Relaxed surfaces of K2ReF8 (Pnma)

Miller indices refer to the conventional cell with roughly a = 8.7 Å, b = 6.0 Å, c = 12.6 Å. A slab's termination, or an adsorbate's site, needn't be the most stable one. Unless it was free, the lattice is the bulk crystal's, which may come from another functional.

A (212) slab (128 F, 32 K and 16 Re atoms, net moment 12 μB), relaxed in r2SCAN with the first 108 atoms held:
176
Lattice="14.5267 0 0 -5.1175 14.2444 0 0 0 31.5361" pbc="T T F"
F 4.888 0.705 12.263
F 13.736 1.099 12.421
K 11.057 4.24 12.536
F 5.471 5.626 12.54
F 0.336 8.186 12.485
Re 2.069 8.991 12.508
F 8.222 12.08 12.507
F 2.975 10.72 12.605
F 10.238 10.777 12.636
F 9.921 1.634 12.689
F -0.829 3.467 12.84
F -0.512 12.611 12.787
F 6.435 3.524 12.871
F 3.938 8.619 12.936
K -1.648 10.004 12.94
F 1.187 2.164 12.969
Re 7.34 5.253 12.968
F 9.073 6.059 12.991
F -4.327 13.145 13.055
F 4.521 13.54 13.213
K 5.615 10.868 13.422
K 0.306 5.778 13.617
F 7.08 7.088 13.587
F 11.632 0.343 13.776
F -1.768 7.43 13.84
F 1.078 10.039 13.827
F 8.03 0.954 13.908
F 8.341 10.096 13.858
F 8.451 4.098 14.048
Re 9.332 11.768 14.057
F 2.047 7.939 14.154
K 1.84 12.596 14.162
K -2.253 14.203 14.344
Re 9.899 0.786 14.449
F 2.658 4.615 14.352
F 10.781 8.456 14.458
F 10.89 2.459 14.648
F -3.325 11.6 14.599
F 3.627 2.515 14.679
F 6.473 5.124 14.666
F 7.6 12.211 14.73
F 12.152 5.466 14.919
K 4.399 6.776 14.889
K 13.616 1.686 15.084
F 9.593 13.259 15.293
F 10.158 6.496 15.515
Re 11.891 7.301 15.538
F 3.517 10.39 15.537
F 3.914 13.654 15.451
K 6.353 2.55 15.566
F 0.766 3.936 15.57
F -1.73 9.03 15.635
F 5.533 9.087 15.667
F 0.099 14.188 15.72
F 9.31 10.92 15.817
F 1.73 1.834 15.901
F 8.993 1.777 15.87
F 11.009 0.474 15.999
Re 2.636 3.563 15.999
F 4.368 4.368 16.021
F -0.766 6.929 15.966
K 8.174 8.314 15.971
F 5.495 11.455 16.085
F -0.184 11.849 16.243
K 0.911 9.178 16.452
K 10.128 4.088 16.647
F 2.375 5.398 16.617
F 1.81 12.898 16.806
F 8.054 5.74 16.87
F 10.9 8.349 16.857
F 3.636 8.405 16.888
F -1.792 13.509 16.938
F 3.746 2.408 17.078
Re 4.628 10.078 17.087
F 11.869 6.249 17.184
K -2.865 10.905 17.192
F 12.48 2.925 17.382
K 7.569 12.513 17.374
F 6.076 6.766 17.488
Re 0.077 13.34 17.479
F 6.497 9.91 17.629
F 6.186 0.769 17.678
F 13.449 0.825 17.709
F 1.768 3.434 17.696
F 2.895 10.521 17.76
F 7.447 3.776 17.949
K -0.306 5.086 17.919
K 3.794 14.241 18.114
F 4.888 11.569 18.323
F 5.454 4.805 18.545
F -0.791 11.963 18.481
K 1.648 0.86 18.596
F 10.588 2.245 18.6
Re 7.186 5.611 18.568
F -1.187 8.7 18.567
F 8.092 7.34 18.665
F 0.829 7.397 18.697
F 9.921 12.498 18.75
F 4.606 9.23 18.847
F 4.289 0.087 18.9
F 11.552 0.144 18.931
Re 12.458 1.873 19.029
F 9.056 5.238 18.996
K 3.47 6.624 19.001
F 1.187 13.028 19.029
F -0.336 2.678 19.051
F 0.791 9.765 19.115
F 9.638 10.159 19.273
F 7.783 10.767 7.904
F 5.799 11.833 8.43
F 7.129 8.852 9.041
F 5.094 9.882 9.385
Re 6.841 10.689 9.516
F -1.689 13.716 9.515
F 0.306 12.406 9.673
F 7.732 12.411 9.687
K 3.143 11.96 9.906
F 5.401 0.596 9.999
F 9.154 0.016 10.077
F -0.142 1.096 10.133
F 8.667 10.351 10.115
K -4.218 12.661 10.37
F 1.768 2.252 10.61
F 13.008 2.987 10.564
K 5.067 7.603 10.64
F 2.924 9.113 10.794
F 5.792 11.715 10.813
K 11.427 0.044 10.939
F -1.609 11.806 10.916
Re -0.541 13.439 11.01
K 7.628 1.464 11.248
F 0.704 4.243 11.191
F 6.694 9.646 11.218
F 7.348 6.305 11.335
Re 0.083 2.454 11.439
F 0.964 10.138 11.457
F 1.333 13.295 11.544
F 8.318 4.21 11.663
F -2.254 13.993 11.732
F 2.345 7.16 11.921
K 8.908 8.493 11.879
K 3.801 3.16 12.127
K 10.726 7.704 19.41
F 12.182 3.704 19.615
K 5.618 2.371 19.657
F -2.864 11.116 19.805
F 6.209 6.654 19.873
F 8.076 11.814 19.992
F 13.562 0.726 20.079
Re -0.083 8.41 20.097
F 7.179 4.559 20.201
F 7.833 1.218 20.318
F -0.704 6.621 20.346
K 6.899 9.4 20.288
Re 9.95 11.669 20.526
K 3.1 10.82 20.597
F -3.509 13.303 20.62
F 11.603 1.751 20.742
F 3.617 13.393 20.723
K 9.459 3.261 20.897
F -1.768 8.612 20.926
F 1.519 7.877 20.972
K -0.899 12.447 21.166
F 5.86 0.513 21.421
F 0.142 9.768 21.403
F 9.126 10.268 21.537
F 5.373 10.848 21.459
K 6.266 13.148 21.63
F 1.677 12.697 21.849
F 9.103 12.702 21.863
Re 7.686 0.175 22.02
F -3.428 11.392 22.021
F 9.432 0.983 22.151
F 7.398 2.012 22.495
F 3.61 13.275 23.106
F 6.744 0.097 23.632

A (211) slab (128 F, 32 K and 16 Re atoms, net moment 16 μB), relaxed in r2SCAN with the first 86 atoms held:
176
Lattice="13.745 0 0 -4.9722 13.6492 0 0 0 30.2718" pbc="T T F"
F 11.311 0.377 12.077
F 8.868 8.782 12.224
K 3.197 11.944 12.295
F 0.509 12.817 12.28
F 11.533 4.397 12.421
F 8.109 12.566 12.36
F 8.295 4.863 12.491
F 2.349 9.427 12.466
F 5.867 11.709 12.509
F 4.66 4.225 12.631
F -0.448 2.918 12.722
F -1.094 6.516 12.707
Re 6.384 5.131 12.802
F 5.05 6.489 12.969
K 6.132 8.995 12.986
F 1.422 4.388 13.074
F -1.005 11.234 13.091
K 9.513 2.496 13.251
F 6.778 3.284 13.306
Re -0.489 4.747 13.273
K -3.675 11.073 13.364
F 4.481 0.817 13.624
K 9.962 6.678 13.565
K 1.746 1.605 13.679
Re 6.776 13.004 13.657
F 7.292 6.516 13.839
K 0.155 8.756 13.944
F 4.865 13.362 13.856
F 1.237 11.262 13.961
Re -0.097 12.62 14.127
F 11.707 1.184 14.207
F 7.381 11.235 14.223
F 1.626 13.525 14.299
F 0.42 6.042 14.421
F -2.008 12.888 14.438
F 3.938 8.323 14.464
F 8.499 13.354 14.509
F 5.778 4.933 14.649
F -1.823 5.185 14.57
K 3.09 5.807 14.635
F -2.581 8.969 14.705
F 4.335 10.573 14.824
F -0.052 3.725 14.853
F 8.825 4.478 15.419
F -0.534 11.279 15.448
K 5.683 2.396 15.637
F 2.995 3.27 15.622
F 6.382 12.883 15.566
F 10.595 3.018 15.702
F 9.047 8.498 15.763
F 5.808 8.964 15.833
F -0.137 13.529 15.808
F 8.353 2.161 15.851
F 2.174 8.327 15.973
F -3.58 10.617 16.049
F 10.81 7.019 16.064
Re 3.897 9.232 16.144
F 2.564 10.59 16.311
K 3.646 13.096 16.328
F 1.481 1.686 16.433
F -1.064 8.49 16.416
K 7.027 6.597 16.593
F 4.291 7.386 16.648
Re -2.975 8.848 16.615
K 12.556 1.525 16.706
K 7.476 10.779 16.907
Re 9.262 3.456 16.999
F 1.995 4.918 16.966
K -0.74 5.707 17.021
F 7.351 3.815 17.198
F 4.806 10.618 17.181
F 3.723 1.714 17.303
K -2.332 12.857 17.286
Re 2.389 3.072 17.469
F 9.221 5.285 17.549
F 9.867 1.687 17.565
F 4.112 3.977 17.641
F 0.478 3.34 17.78
F -2.066 10.143 17.763
F 1.452 12.425 17.806
F 10.985 3.806 17.851
F 9.436 9.286 17.912
F 3.292 9.035 17.991
K 0.604 9.908 17.977
F 8.678 13.07 18.047
F -2.538 7.826 18.195
F 8.98 0.144 7.869
F 2.359 1.016 8.091
F 9.393 2.423 8.23
F 8.68 9.789 8.729
F 10.473 8.318 8.954
F 3.001 8.709 8.966
K 5.589 8.032 9.129
F 0.284 0.388 9.176
F 10.87 0.823 9.211
F 8.192 7.507 9.289
F -2.86 12.577 9.254
F 7.271 0.129 9.455
Re 8.952 1.05 9.507
F 1.371 2.541 9.542
F 7.575 2.42 9.637
F 3.96 0.407 9.682
F 1.37 7.211 9.728
K 8.65 4.79 9.784
Re 2.053 0.722 9.917
K 7.164 12.231 9.89
F 4.442 12.902 10.091
K -1.232 7.109 10.178
K 12.535 2.404 10.283
Re 9.203 8.844 10.292
F 2.048 10.359 10.296
K -0.686 11.441 10.333
F 3.638 7.049 10.542
F 9.858 2.508 10.556
F 7.299 9.284 10.577
K 2.537 4.64 10.72
Re 2.362 8.523 10.766
F 9.245 10.688 10.789
F 9.834 7.07 10.895
F 4.147 9.292 11.004
F 2.997 1.982 11.119
F 6.39 4.241 11.097
F 0.447 8.875 11.091
F -2.775 9.179 11.065
F 0.768 1.066 11.33
K 5.683 1.613 11.274
F -0.112 4.874 11.35
F 8.363 0.926 11.397
F -2.425 13.247 11.445
F 6.817 6.473 11.48
F 1.889 7.18 12.081
F 6.884 1.023 18.191
F 1.956 1.729 18.792
F 6.226 8.605 18.826
F 8.885 3.329 18.922
F 8.005 7.136 18.942
F 0.41 7.276 18.875
K 3.09 6.59 18.998
F 2.382 3.961 19.175
F 5.776 6.221 19.152
F 6.576 12.673 19.206
F 3.354 12.977 19.181
F -0.346 12.561 19.268
F 12.684 1.133 19.377
F 8.3 11.165 19.483
Re 1.438 13.329 19.506
K 6.236 3.563 19.552
F 5.135 1.154 19.73
F -1.085 5.695 19.716
F -3.498 12.568 19.695
K 4.487 10.411 19.939
K 9.983 5.798 19.989
F 1.753 11.493 19.976
Re 8.343 13.008 19.98
K 10.004 1.094 20.094
F -0.642 8.95 20.181
Re 6.72 7.48 20.354
K -3.363 9.621 20.382
F 7.402 0.992 20.544
K 0.123 3.413 20.488
F 1.198 5.783 20.635
F 4.813 7.796 20.59
F 7.402 5.662 20.729
Re -0.18 7.152 20.764
F 1.502 8.074 20.816
F 0.58 0.696 20.983
F 6.66 9.275 21.018
K 3.184 0.171 21.143
F -2.097 7.38 21.061
F 8.488 7.815 21.095
F 0.799 13.143 21.306
F 7.073 13.535 21.318
F 8.866 12.063 21.543
F -0.62 5.78 22.042
F 6.414 7.187 22.18
F -0.207 8.059 22.402

A (013) slab (128 F, 32 K and 16 Re atoms, net moment 16 μB), relaxed in r2SCAN:
176
Lattice="8.6221 0 0 0 21.501 0 0 0 28.0239" pbc="T T F"
F 2.328 6.235 7.285
F 1.983 16.985 7.285
F 1.339 9.112 7.644
F 2.972 19.862 7.644
F 5.452 1.784 7.796
F 3.517 8.51 7.828
F 6.341 10.5 7.788
F 7.481 12.534 7.796
F 0.794 19.261 7.828
F 6.592 21.25 7.788
F 0.205 7.198 7.966
F 4.106 17.948 7.966
F 6.062 5.434 8.254
F 6.871 16.185 8.254
Re 1.979 7.59 8.511
Re 2.332 18.34 8.511
F 7.721 1.698 8.643
F 5.212 12.448 8.643
K 4.16 4.026 8.682
K 0.151 14.776 8.682
K 1.367 0.39 8.756
K 6.075 7.814 8.815
K 2.944 11.14 8.756
K 6.858 18.565 8.815
Re 6.118 0.81 9.296
K 7.989 4.401 9.35
Re 6.816 11.56 9.296
K 4.944 15.152 9.35
F 3.481 6.855 9.446
F 0.83 17.606 9.446
F 7.622 9.84 9.608
F 5.311 20.59 9.608
F 4.234 1.122 9.653
F 0.077 11.873 9.653
F 1.294 6.406 9.822
F 3.017 17.157 9.822
F 1.817 2.768 9.932
F 5.293 10.474 9.926
F 2.495 13.518 9.932
F 7.64 21.225 9.926
F 6.057 2.653 9.962
F 1.97 8.769 10.017
F 6.876 13.404 9.962
F 2.341 19.519 10.017
F 6.34 5.64 11.241
F 7.525 7.639 11.167
F 6.594 16.391 11.241
F 5.408 18.39 11.167
F 6.006 0.711 11.262
F 1.794 0.848 11.31
F 3.407 3.756 11.34
F 6.927 11.461 11.262
F 2.517 11.598 11.31
F 0.904 14.506 11.34
F 8.607 2.42 11.464
F 1.109 4.441 11.514
F 4.326 13.17 11.464
F 3.202 15.192 11.514
Re 1.844 2.717 11.89
F 5.234 7.663 11.928
Re 2.467 13.468 11.89
F 7.699 18.413 11.928
K 0.385 9.886 11.977
K 3.926 20.637 11.977
K 2.845 6.355 12.155
K 1.466 17.106 12.155
K 5.816 3.103 12.568
K 7.117 13.854 12.568
F 3.393 1.842 12.694
Re 6.783 6.799 12.723
K 4.776 10.393 12.658
F 0.918 12.593 12.694
Re 6.151 17.55 12.723
K 8.157 21.144 12.658
F 7.52 5.084 13.149
F 0.032 7.1 13.113
F 5.413 15.834 13.149
F 4.279 17.851 13.113
F 2.539 8.712 13.342
F 6.857 8.687 13.251
F 6.076 19.438 13.251
F 1.772 19.462 13.342
F 1.098 1.815 13.395
F 2.244 3.83 13.449
F 5.222 5.79 13.352
F 3.213 12.566 13.395
F 2.067 14.581 13.449
F 7.711 16.541 13.352
F 6.378 0.938 14.575
F 7.524 2.953 14.629
F 6.555 11.688 14.575
F 5.409 13.703 14.629
F 6.85 6.806 14.682
F 0.911 9.728 14.672
F 6.083 17.557 14.682
F 3.4 20.479 14.672
F 2.546 6.831 14.773
F 1.765 17.582 14.773
F 4.343 8.418 14.911
F 3.209 10.435 14.875
F 8.59 19.169 14.911
F 1.102 21.185 14.875
F 5.229 2.926 15.329
Re 2.472 8.719 15.301
F 7.704 13.676 15.329
Re 1.839 19.47 15.301
K 0.465 5.125 15.366
K 3.846 15.875 15.366
K 2.806 1.664 15.456
K 1.505 12.415 15.456
K 7.156 9.163 15.868
K 5.777 19.913 15.868
K 4.696 5.632 16.047
K 8.237 16.383 16.047
Re 6.778 2.05 16.134
F 0.923 7.856 16.096
Re 6.155 12.801 16.134
F 3.388 18.606 16.096
F 7.513 0.326 16.51
F 5.42 11.077 16.51
F 0.015 2.348 16.559
F 4.296 13.099 16.559
F 5.215 1.012 16.684
F 6.828 3.92 16.714
F 7.718 11.762 16.684
F 6.105 14.671 16.714
F 2.616 4.057 16.762
F 2.028 9.878 16.783
F 1.695 14.807 16.762
F 2.283 20.629 16.783
F 3.214 7.879 16.857
F 1.097 18.629 16.857
F 6.281 6.75 18.007
F 6.652 17.5 18.007
F 6.806 2 18.092
F 2.565 2.114 18.062
F 0.982 5.044 18.098
F 6.128 12.751 18.092
F 1.746 12.865 18.062
F 3.329 15.794 18.098
F 5.605 9.112 18.202
F 7.328 19.862 18.202
F 4.388 3.645 18.371
F 3.311 5.679 18.416
F 8.545 14.396 18.371
F 1 16.429 18.416
F 7.792 8.663 18.578
F 5.141 19.414 18.578
K 0.633 0.367 18.674
Re 2.505 3.958 18.728
K 3.678 11.117 18.674
Re 1.807 14.708 18.728
K 1.764 7.704 19.209
K 2.547 18.454 19.209
K 4.462 0.742 19.342
K 7.255 4.378 19.268
K 8.471 11.493 19.342
K 5.678 15.128 19.268
F 0.901 3.07 19.381
F 3.41 13.82 19.381
Re 6.29 7.928 19.512
Re 6.643 18.679 19.512
F 1.751 10.084 19.77
F 2.56 20.834 19.77
F 4.516 8.321 20.058
F 8.417 19.071 20.058
F 3.17 2.984 20.227
F 2.03 5.019 20.236
F 7.828 7.008 20.196
F 1.141 13.735 20.227
F 2.281 15.769 20.236
F 5.105 17.759 20.196
F 5.65 6.407 20.38
F 7.283 17.157 20.38
F 6.639 9.284 20.739
F 6.294 20.034 20.739

A (210) slab (96 F, 24 K and 12 Re atoms, net moment 12 μB), relaxed in r2SCAN:
132
Lattice="12.44 0 0 0 14.5267 0 0 0 25.0283" pbc="T T F"
F 3.054 2.02 7.487
F 4.488 4.173 7.515
F 3.166 9.283 7.487
F 1.732 11.437 7.515
F 5.099 0.975 7.618
F 1.121 8.238 7.618
F 6.385 2.794 7.953
F 12.275 10.058 7.953
F 11.772 4.304 8.056
F 10.615 6.315 8.13
F 6.888 11.568 8.056
F 8.045 13.579 8.13
F 11.155 0.593 8.542
Re 4.584 2.559 8.477
F 7.505 7.856 8.542
Re 1.636 9.823 8.477
K 0.577 2.088 8.817
K 2.405 6.04 8.793
K 5.643 9.352 8.817
K 3.815 13.303 8.793
F 9.445 4.384 8.872
F 9.215 11.648 8.872
K 8.997 1.573 9.23
K 9.663 8.837 9.23
F 3.106 3.414 9.388
K 7.106 5.614 9.371
F 3.114 10.677 9.388
K 11.554 12.877 9.371
Re 11.045 5.187 9.591
Re 7.615 12.451 9.591
F 4.217 1.3 9.85
F 11.966 6.857 9.913
F 2.003 8.563 9.85
F 6.694 14.12 9.913
F 5.359 3.423 9.961
F 0.482 4.748 10.027
F 4.667 7.125 10.022
F 0.861 10.686 9.961
F 5.738 12.012 10.027
F 1.553 14.388 10.022
F 11.026 3.326 10.167
F 7.634 10.59 10.167
F 9.577 6.296 10.26
F 9.083 13.56 10.26
F 1.525 1.758 11.395
F 3.04 6.133 11.373
F 4.695 9.022 11.395
F 3.18 13.397 11.373
F 7.142 1.756 11.51
F 8.259 3.785 11.538
F 11.518 9.019 11.51
F 10.401 11.049 11.538
F 12.165 0.177 11.624
F 11.152 5.232 11.552
F 5.336 5.438 11.573
F 6.495 7.44 11.624
F 7.508 12.495 11.552
F 0.884 12.702 11.573
Re 4.605 7.157 11.984
Re 1.615 14.421 11.984
K 3.56 3.479 12.186
K 2.66 10.743 12.186
F 9.398 1.776 12.3
K 0.64 6.962 12.347
F 9.262 9.039 12.3
K 5.58 14.226 12.347
F 3.178 0.783 12.729
K 11.8 2.86 12.681
F 3.042 8.046 12.729
K 6.86 10.123 12.681
K 8.88 6.343 12.842
K 9.78 13.606 12.842
Re 7.835 2.665 13.044
Re 10.825 9.928 13.044
F 5.945 2.382 13.405
F 0.275 9.645 13.405
F 0.922 0.803 13.518
F 7.104 4.384 13.455
F 1.288 4.59 13.476
F 4.181 6.037 13.49
F 5.298 8.067 13.518
F 11.556 11.647 13.455
F 4.932 11.853 13.476
F 2.039 13.3 13.49
F 7.745 0.8 13.634
F 10.915 8.064 13.634
F 9.4 3.689 13.655
F 9.26 10.952 13.655
F 2.863 3.526 14.768
F 3.357 10.789 14.768
F 1.414 6.496 14.861
F 4.806 13.759 14.861
F 7.773 2.697 15.006
F 11.958 5.074 15.001
F 10.887 9.961 15.006
F 6.702 12.337 15.001
F 0.474 2.965 15.115
F 7.081 6.399 15.067
F 5.746 10.228 15.115
F 11.579 13.663 15.067
F 10.436 1.259 15.178
F 8.223 8.522 15.178
Re 1.395 4.635 15.437
Re 4.825 11.898 15.437
F 9.334 6.408 15.64
F 9.326 13.671 15.64
K 5.334 4.208 15.657
K 0.886 11.472 15.657
K 2.777 0.985 15.798
K 3.443 8.249 15.798
K 6.797 0.47 16.212
K 10.035 3.782 16.236
F 2.995 5.438 16.156
K 11.863 7.734 16.212
K 8.625 11.045 16.236
F 3.225 12.701 16.156
F 4.935 1.966 16.486
F 1.285 9.229 16.486
Re 10.804 0 16.551
Re 7.856 7.263 16.551
F 1.825 3.507 16.899
F 4.395 10.77 16.899
F 0.668 5.518 16.972
F 5.552 12.781 16.972
F 6.055 7.028 17.075
F 0.165 14.291 17.075
F 11.319 1.584 17.41
F 7.341 8.847 17.41
F 9.274 0.539 17.541
F 7.952 5.649 17.513
F 9.386 7.802 17.541
F 10.708 12.912 17.513

A (113) slab (128 F, 32 K and 16 Re atoms, net moment 16 μB), relaxed in r2SCAN with the first 95 atoms held:
176
Lattice="10.4169 0 0 -0.5758 19.1166 0 0 0 31.1044" pbc="T T F"
Re 6.136 6.603 12.2
F 4.334 11.036 12.251
F 0.836 2.214 12.409
F 4.188 6.604 12.353
K 3.175 0.192 12.487
F 7.684 5.492 12.516
F 0.728 9.701 12.608
K 0.162 12.369 12.705
F 2.984 12.817 12.929
F 5.485 17.088 12.902
F 0.788 7.414 13.001
F 9.044 16.18 13.125
F 5.795 0.348 13.218
F 9.102 2.939 13.203
F 7.875 12.504 13.283
F 0.766 15.094 13.268
F 7.358 18.379 13.362
F 5.772 8.029 13.485
F 3.576 2.625 13.557
F 0.5 17.472 13.584
K 6.399 3.073 13.782
F 5.832 5.742 13.879
F 9.293 9.951 13.97
K 3.386 15.251 13.999
F 2.372 8.839 14.133
F 5.725 13.229 14.077
F 2.227 4.407 14.236
F 9.332 7.67 14.348
Re 0.425 8.84 14.286
K 10.024 5.105 14.503
F 7.577 14.537 14.533
F 3.9 17.988 14.484
Re 5.848 18.139 14.508
K 9.967 0.593 14.605
F 6.553 11.023 14.553
F 2.254 1.144 14.827
F 1.027 10.625 14.808
K 3.73 11.176 15.03
F 7.145 0.746 15.083
K 3.674 6.664 15.132
Re 7.273 12.746 15.127
F 5.544 16.349 15.102
F 9.221 12.897 15.151
Re 2.855 2.929 15.349
F 4.365 4.099 15.287
F 1.054 7.362 15.399
F 0.908 2.93 15.502
K 9.736 15.634 15.636
F 7.396 17.657 15.558
F 4.404 1.818 15.665
F 7.865 6.027 15.756
K 7.299 8.696 15.853
F 7.925 3.74 16.15
F 10.121 9.144 16.078
F 2.204 13.414 16.051
F 5.764 12.506 16.273
F 4.595 8.83 16.432
F 7.902 11.421 16.417
F 1.939 15.791 16.367
F 5.246 18.382 16.352
F 4.077 14.706 16.51
F 2.492 4.355 16.634
F 7.637 13.798 16.733
F -0.28 18.068 16.706
K 2.542 18.516 16.93
F 2.552 2.068 17.027
F 6.013 6.277 17.119
K 0.105 11.577 17.148
F 2.445 9.555 17.226
F 9.509 5.165 17.282
F 9.363 0.733 17.385
Re 7.561 5.166 17.435
F 6.052 3.996 17.497
F 0.62 14.314 17.633
K 6.743 1.431 17.651
F 3.272 7.349 17.701
F 4.297 10.863 17.682
Re 2.568 14.466 17.657
K 6.111 16.036 17.754
F 8.163 6.951 17.957
F 8.814 16.587 17.975
K 0.45 7.502 18.178
F 3.288 16.189 18.231
K 0.393 2.99 18.281
Re 3.993 9.072 18.275
F 5.941 9.224 18.3
F 2.264 12.675 18.251
F 1.085 0.425 18.436
F 8.19 3.688 18.548
Re 9.416 18.372 18.497
F 4.116 13.983 18.707
F 7.469 18.373 18.65
K 6.455 11.961 18.784
F 0.548 17.261 18.814
F 4.585 2.353 18.905
F 4.406 0.928 6.852
F 3.079 18.303 8.092
F 4.308 2.788 8.153
Re 4.174 0.95 8.684
F 6.077 0.975 8.79
F 2.304 1.11 8.752
K -0.31 18.541 9.003
K 6.475 3.751 9.47
F 4.084 13.39 9.468
K 3.628 16.033 9.715
F 9.295 1.573 9.778
F 4.117 11.115 9.896
F 6.012 16.519 9.999
F 9.001 3.966 10.099
F 0.74 16.24 10.14
F 0.748 2.908 10.194
F 3.813 18.865 10.17
F 4.197 2.001 10.303
F 1.727 6.619 10.346
F 6.83 6.265 10.415
K 9.733 6.584 10.744
F 2.216 13.638 10.809
F 9.021 16.992 10.943
K 6.64 18.706 10.872
F 5.505 8.066 11.098
F 2.197 11.363 11.15
Re 3.739 12.521 11.125
F 5.681 12.524 11.063
K 2.844 8.663 11.202
F 7.728 2.46 11.375
Re 9.687 2.659 11.361
K 2.629 4.542 11.421
F 9.837 14.747 11.383
F 0.512 18.254 11.394
F 5.508 4.81 11.683
F 4.329 14.29 11.699
K 6.958 14.988 11.736
F -0.022 4.388 11.93
F 9.418 0.87 11.977
K 6.798 10.298 12.049
Re 0.15 16.426 11.977
F 2.095 16.562 12.018
F 7.661 7.792 12.096
K 3.773 5.075 18.938
F 9.035 9.995 18.932
F 1.305 5.29 19.117
F 6.863 5.486 19.215
F 3.689 19.051 19.225
F 2.517 8.801 19.433
F 9.051 12.224 19.446
F 4.654 7.745 19.535
F 1.955 14.711 19.507
F 9.611 0.652 19.765
F 0.879 10.742 19.816
F 6.869 14.45 19.82
F 4.371 10.139 19.865
K 9.543 14.82 20.01
F 2.698 2.525 20.182
K 7.166 7.931 20.216
F 9.133 17.497 20.197
F 6.106 1.372 20.29
F 5.517 16.233 20.424
Re 4.196 1.394 20.491
Re 9.594 10.778 20.613
F 9.695 8.87 20.821
K 3.001 12.338 20.766
K 2.943 16.898 20.77
F 7.737 10.687 20.964
F 5.512 12.968 21.037
F 2.703 0.434 21.091
F -0.045 12.398 21.324
K 6.912 18.419 21.372
F 4.124 14.73 21.607
Re 6.08 14.738 21.613
F 7.616 15.916 21.627
F 4.85 0.092 21.758
F 4.479 2.702 21.772
F 7.607 13.652 21.941
F 9.829 10.494 22.419
F 5.635 16.192 22.78
F 5.706 13.919 23.252
